Relaxed surfaces of Fe5Nb4Sb4 (P-43m)

Miller indices refer to the conventional cell with roughly a = 6.0 Å. A slab's termination, or an adsorbate's site, needn't be the most stable one. Unless it was free, the lattice is the bulk crystal's, which may come from another functional.

A (110) slab (15 Fe, 12 Nb and 12 Sb atoms, net moment 10.7 μB), relaxed in r2SCAN with the first 13 atoms held:
39
Lattice="5.9942 0 0 0 8.477 0 0 0 25.4068" pbc="T T F"
Nb 1.516 4.239 11.634
Sb 4.474 4.239 11.629
Nb 1.516 0 11.684
Sb 4.474 0 11.69
Fe 0 2.119 11.659
Fe 0 6.358 11.659
Fe 2.997 0 13.778
Sb 1.52 2.089 13.778
Nb 4.478 2.094 13.778
Fe 0 4.239 13.778
Fe 2.997 4.239 13.778
Sb 1.52 6.388 13.778
Nb 4.478 6.383 13.778
Sb 4.421 0 7.212
Sb 4.414 4.239 7.256
Nb 1.481 0 7.431
Fe 0.039 2.121 7.518
Nb 1.464 4.239 7.537
Fe 0.039 6.356 7.518
Fe 5.968 0 9.415
Nb 4.461 2.164 9.487
Fe 2.967 4.239 9.526
Nb 4.461 6.313 9.487
Fe 2.986 0 9.556
Sb 1.547 2.147 9.575
Sb 1.547 6.33 9.575
Sb 4.496 0 15.833
Nb 1.522 0 15.94
Fe 5.98 2.115 15.909
Sb 4.445 4.239 15.902
Fe 5.98 6.362 15.909
Nb 1.473 4.239 16.009
Nb 4.475 2.152 17.901
Nb 4.475 6.325 17.901
Fe 3.108 0 17.971
Fe 2.96 4.239 18
Sb 1.471 2.122 18.209
Sb 1.471 6.355 18.209
Fe 5.922 0 18.289

A (111) slab (15 Fe, 12 Nb and 12 Sb atoms, net moment 10.5 μB), relaxed in r2SCAN with the first 13 atoms held:
39
Lattice="8.477 0 0 4.2385 7.3413 0 0 0 24.328" pbc="T T F"
Fe 8.477 4.894 10.851
Sb 4.239 2.447 11.679
Sb 8.477 2.412 11.728
Sb 6.327 6.135 11.728
Sb 10.627 6.135 11.728
Fe 0 0 12.581
Fe 4.239 0 12.581
Fe 2.119 3.671 12.581
Fe 6.358 3.671 12.581
Nb 2.094 1.209 13.436
Nb 6.383 1.209 13.436
Nb 4.239 4.923 13.436
Nb 8.477 4.894 13.477
Fe 0 0 7.524
Sb 2.168 1.252 8.114
Sb 6.309 1.252 8.114
Sb 4.239 4.838 8.114
Sb 8.477 4.894 8.161
Fe 4.239 2.447 9.056
Fe 8.477 2.414 9.105
Fe 6.329 6.134 9.105
Fe 10.625 6.134 9.105
Nb 4.239 0.049 9.912
Nb 2.162 3.646 9.912
Nb 6.315 3.646 9.912
Nb 0 0 10.032
Fe 4.239 2.447 14.445
Sb 0 0 15.173
Sb 6.422 3.708 15.249
Sb 10.532 3.708 15.249
Sb 8.477 7.267 15.249
Fe 2.101 1.213 15.998
Fe 6.376 1.213 15.998
Fe 4.239 4.915 15.998
Fe 8.477 4.894 16.074
Nb 4.239 2.447 16.842
Nb 8.477 2.387 16.809
Nb 6.306 6.148 16.809
Nb 10.648 6.148 16.809

A (221) slab (30 Fe, 24 Nb and 24 Sb atoms, net moment 21.1 μB), relaxed in r2SCAN with the first 33 atoms held:
78
Lattice="8.477 0 0 4.2385 12.7156 0 0 0 27.2977" pbc="T T F"
Fe 2.119 4.945 11.386
Fe 6.358 4.945 11.386
Fe 8.477 11.303 11.386
Sb 2.089 0.02 11.893
Sb 6.388 0.02 11.893
Nb 4.239 6.383 11.868
Nb 8.477 6.366 11.915
Fe 4.239 1.413 12.385
Fe 8.477 1.413 12.385
Sb 4.239 9.173 12.849
Nb 2.094 2.809 12.879
Nb 6.383 2.809 12.879
Sb 8.477 9.153 12.906
Fe 4.239 4.239 13.384
Fe 6.358 10.596 13.384
Fe 10.596 10.596 13.384
Sb 2.089 5.672 13.891
Sb 6.388 5.672 13.891
Nb 4.239 12.034 13.866
Nb 8.477 12.018 13.914
Fe 4.239 7.064 14.383
Fe 8.477 7.064 14.383
Sb 8.477 2.109 14.847
Sb 4.239 2.089 14.904
Nb 6.383 8.46 14.877
Nb 10.571 8.46 14.877
Fe 2.119 3.532 15.382
Fe 6.358 3.532 15.382
Fe 4.239 9.89 15.382
Nb 4.239 4.953 15.912
Nb 8.477 4.97 15.864
Sb 6.388 11.323 15.889
Sb 10.566 11.323 15.889
Fe 8.477 0.044 7.535
Sb 2.133 1.509 7.747
Sb 6.344 1.509 7.747
Fe 4.239 2.838 8.375
Fe 8.477 2.961 8.453
Sb 4.239 10.509 8.792
Sb 8.477 10.587 8.793
Nb 2.157 4.217 9.025
Nb 6.32 4.217 9.025
Fe 8.477 5.705 9.13
Fe 6.318 12.055 9.35
Fe 10.636 12.055 9.35
Nb 4.239 0.738 9.796
Sb 6.321 7.052 9.754
Sb 10.633 7.052 9.754
Nb 8.477 0.767 9.923
Fe 8.477 8.445 10.406
Fe 4.239 8.456 10.353
Nb 6.322 9.842 10.814
Nb 10.632 9.842 10.814
Sb 4.239 3.497 10.874
Sb 8.477 3.528 10.956
Fe 4.239 12.706 16.378
Fe 8.477 12.66 16.405
Nb 2.165 1.359 16.906
Nb 6.312 1.359 16.906
Sb 4.239 7.75 16.924
Sb 8.477 7.818 16.868
Fe 6.354 9.171 17.317
Fe 10.6 9.171 17.317
Fe 8.477 2.785 17.509
Nb 4.239 10.558 17.845
Nb 8.477 10.586 17.819
Sb 2.16 4.35 17.888
Sb 6.317 4.35 17.888
Fe 8.477 5.704 18.3
Fe 4.239 5.721 18.367
Nb 6.394 7.114 18.744
Nb 10.56 7.114 18.744
Sb 4.239 0.561 19.016
Sb 8.477 0.568 19.037
Fe 2.134 2.2 19.295
Fe 6.343 2.2 19.295
Nb 4.239 3.499 19.679
Nb 8.477 3.583 19.781

A (100) slab (10 Fe, 8 Nb and 8 Sb atoms, net moment 7.6 μB), relaxed in r2SCAN with the first 10 atoms held:
26
Lattice="5.9942 0 0 0 5.9942 0 0 0 26.7684" pbc="T T F"
Nb 1.516 1.516 11.904
Sb 4.474 1.52 11.907
Sb 1.52 4.474 11.907
Nb 4.478 4.478 11.904
Fe 0 0 13.384
Fe 2.997 2.997 13.384
Sb 1.52 1.52 14.861
Nb 4.478 1.516 14.865
Nb 1.516 4.478 14.865
Sb 4.474 4.474 14.861
Fe 0 0 7.646
Sb 1.601 1.601 8.744
Sb 4.394 4.394 8.744
Nb 4.49 1.504 8.936
Nb 1.504 4.49 8.936
Fe 0 0 10.279
Fe 2.997 0 10.428
Fe 0 2.997 10.428
Fe 0 0 16.42
Fe 2.997 0 16.371
Fe 0 2.997 16.371
Nb 1.577 1.577 17.82
Nb 4.417 4.417 17.82
Sb 4.576 1.418 18.082
Sb 1.418 4.576 18.082
Fe 2.997 2.997 19.223
